Relaxed crystal structures

Fe2O3(OH) (P-1), relaxed in r2SCAN+rVV10:
{"group": "P-1", "cell": {"a": 2.984, "b": 4.562, "c": 9.56, "alpha": 90.62, "beta": 92.37, "gamma": 91.8}, "sites": [["Fe", "2i", 0.2097, 0.0219, 0.1313], ["Fe", "2i", 0.2627, 0.4637, 0.6543], ["O", "2i", 0.2252, 0.1998, 0.9554], ["O", "2i", 0.2353, 0.7749, 0.2893], ["O", "2i", 0.2399, 0.2934, 0.4504], ["O", "2i", 0.3009, 0.7553, 0.7976], ["H", "2i", 0.2328, 0.0884, 0.4189]]}

Fe2O3(OH) (C2/m), relaxed in r2SCAN+rVV10:
{"group": "C2/m", "cell": {"a": 9.618, "b": 5.802, "c": 4.381, "beta": 85.56}, "sites": [["Fe", "2a", 0, 0, 0], ["Fe", "2b", 0, 0.5, 0], ["Fe", "4f", 0.25, 0.25, 0.5], ["O", "4i", 0.1703, 0, 0.2781], ["O", "4i", 0.1779, 0.5, 0.2358], ["O", "8j", 0.9159, 0.2636, 0.2308], ["H", "4i", 0.2404, 0.5, 0.0395]]}

FeAlO3(OH) (C2/m), relaxed in r2SCAN+rVV10:
{"group": "C2/m", "cell": {"a": 9.622, "b": 5.558, "c": 4.257, "beta": 86.86}, "sites": [["Fe", "2a", 0, 0, 0], ["Fe", "2b", 0, 0.5, 0], ["Al", "4f", 0.25, 0.25, 0.5], ["O", "4i", 0.1815, 0, 0.2639], ["O", "4i", 0.1832, 0.5, 0.2499], ["O", "8j", 0.9217, 0.2514, 0.2318], ["H", "4i", 0.2424, 0.5, 0.0326]]}

Co3Fe2O5(OH)5 (P1), relaxed in r2SCAN+rVV10:
{"group": "P1", "cell": {"a": 5.027, "b": 7.714, "c": 5.568, "alpha": 126.03, "beta": 72.68, "gamma": 109.05}, "sites": [["Fe", "1a", 0, 0, 0], ["Fe", "1a", 0.7968, 0.5906, -0.0089], ["Co", "1a", 0.4038, 0.7975, 0.0114], ["Co", "1a", 0.1966, 0.3897, 0.0114], ["Co", "1a", 0.5939, 0.1871, 0.0089], ["O", "1a", 0.2476, 0.2897, 0.231], ["O", "1a", 0.6201, 0.0801, 0.2317], ["O", "1a", 0.0487, 0.8819, 0.2357], ["O", "1a", 0.4256, 0.6801, 0.2332], ["O", "1a", 0.8367, 0.4695, 0.2226], ["O", "1a", 0.7535, 0.705, 0.7837], ["O", "1a", 0.1774, 0.5055, 0.7885], ["O", "1a", 0.5451, 0.292, 0.7859], ["O", "1a", 0.9597, 0.1184, 0.7895], ["O", "1a", 0.373, 0.9033, 0.7913], ["H", "1a", 0.0216, 0.982, 0.4671], ["H", "1a", 0.4024, 0.773, 0.4683], ["H", "1a", 0.8018, 0.5619, 0.4528], ["H", "1a", 0.2189, 0.4156, 0.5534], ["H", "1a", 0.5645, 0.1958, 0.5485]]}

Fe2O3(OH) (Pmc21), relaxed in r2SCAN+rVV10:
{"group": "Pmc2_1", "cell": {"a": 2.984, "b": 4.596, "c": 9.379}, "sites": [["Fe", "2a", 0, 0.7196, 0.86], ["Fe", "2b", 0.5, 0.7861, 0.1461], ["O", "2a", 0, 0.9978, 0.0359], ["O", "2a", 0, 0.5874, 0.2299], ["O", "2b", 0.5, 0.5599, 0.9873], ["O", "2b", 0.5, -0.0679, 0.7741], ["H", "2a", 0, 0.2095, 0.0339]]}

Fe2Al2O5(OH)3 (Pm), relaxed in r2SCAN+rVV10:
{"group": "Pm", "cell": {"a": 4.503, "b": 2.848, "c": 9.701, "beta": 87.13}, "sites": [["Fe", "1a", 0.03, 0, 0.86], ["Fe", "1a", 0.4886, 0, 0.3472], ["Al", "1b", 1.0149, 0.5, 0.1403], ["Al", "1b", 0.5519, 0.5, 0.6414], ["O", "1a", 0.2487, 0, 0.0568], ["O", "1a", 0.7748, 0, 0.1949], ["O", "1b", 0.8409, 0.5, 0.9553], ["O", "1b", 0.2623, 0.5, 0.793], ["O", "1b", 0.7302, 0.5, 0.4577], ["O", "1a", 0.316, 0, 0.5616], ["O", "1b", 0.2356, 0.5, 0.2993], ["O", "1a", 0.7694, 0, 0.7028], ["H", "1a", 0.4645, 0, 0.0615], ["H", "1b", 0.939, 0.5, 0.4226], ["H", "1a", 0.1042, 0, 0.5923]]}

Fe4O5(OH)3 (P1), relaxed in r2SCAN+rVV10:
{"group": "P1", "cell": {"a": 4.54, "b": 2.991, "c": 9.754, "alpha": 90.47, "beta": 94.15, "gamma": 91.68}, "sites": [["Fe", "1a", 0, 0, 0], ["Fe", "1a", 1.0038, 0.524, 0.2754], ["Fe", "1a", 0.0908, 0.4863, 0.7084], ["Fe", "1a", 0.5484, -0.0173, 0.4911], ["O", "1a", 0.266, 0.5027, 0.9144], ["O", "1a", 0.8019, 0.4891, 0.0753], ["O", "1a", 0.2441, 0.0196, 0.1797], ["O", "1a", 0.8405, -0.0291, 0.8057], ["O", "1a", 0.78, 0.008, 0.3318], ["O", "1a", 0.319, -0.0119, 0.6557], ["O", "1a", 0.3212, 0.5303, 0.419], ["O", "1a", 0.7795, 0.4582, 0.5678], ["H", "1a", 0.458, 0.0184, 0.2006], ["H", "1a", 0.6325, -0.0249, 0.7689], ["H", "1a", 0.4685, 0.4991, 0.9568]]}

Ba3Fe2O5(OH)4 (P1), relaxed in r2SCAN+rVV10:
{"group": "P1", "cell": {"a": 5.773, "b": 5.752, "c": 7.558, "alpha": 69.2, "beta": 112.38, "gamma": 120.07}, "sites": [["Ba", "1a", 0, 0, 0], ["Ba", "1a", 0.7833, 0.2378, 0.3237], ["Ba", "1a", 0.2149, 0.7667, 0.669], ["Fe", "1a", 0.3824, 0.6282, 0.1423], ["Fe", "1a", 0.5981, 0.3897, 0.8333], ["O", "1a", 0.5038, 0.0112, -0.0018], ["O", "1a", 0.9901, 0.4991, -0.0013], ["O", "1a", 0.4996, 0.4971, -0.0021], ["O", "1a", 0.3025, 0.2536, 0.3375], ["O", "1a", 0.7709, 0.7336, 0.3291], ["O", "1a", 0.2908, 0.7266, 0.3303], ["O", "1a", 0.6993, 0.7219, 0.6801], ["O", "1a", 0.2576, 0.2704, 0.6832], ["O", "1a", 0.722, 0.2701, 0.6841], ["H", "1a", 0.2884, 0.2919, 0.4487], ["H", "1a", 0.7229, 0.6953, 0.4504], ["H", "1a", 0.4136, 0.6834, 0.4557], ["H", "1a", 0.601, 0.3019, 0.5561]]}

Sr3Fe2O5(OH)4 (P1), relaxed in r2SCAN+rVV10:
{"group": "P1", "cell": {"a": 5.589, "b": 5.557, "c": 7.312, "alpha": 70.63, "beta": 113.08, "gamma": 120.19}, "sites": [["Sr", "1a", 0, 0, 0], ["Sr", "1a", 0.7912, 0.2532, 0.3193], ["Sr", "1a", 0.2123, 0.7533, 0.6838], ["Fe", "1a", 0.3908, 0.629, 0.1567], ["Fe", "1a", 0.5945, 0.3814, 0.8345], ["O", "1a", 0.5069, 0.0093, 1.0037], ["O", "1a", 0.9874, 0.5003, 1.0042], ["O", "1a", 0.4943, 0.495, 1.0034], ["O", "1a", 0.3136, 0.2501, 0.335], ["O", "1a", 0.7933, 0.7554, 0.3478], ["O", "1a", 0.2845, 0.7258, 0.3415], ["O", "1a", 0.6921, 0.7247, 0.6857], ["O", "1a", 0.236, 0.2434, 0.676], ["O", "1a", 0.7335, 0.2636, 0.6839], ["H", "1a", 0.276, 0.2644, 0.4515], ["H", "1a", 0.7383, 0.715, 0.471], ["H", "1a", 0.4268, 0.7029, 0.4716], ["H", "1a", 0.5956, 0.2765, 0.552]]}
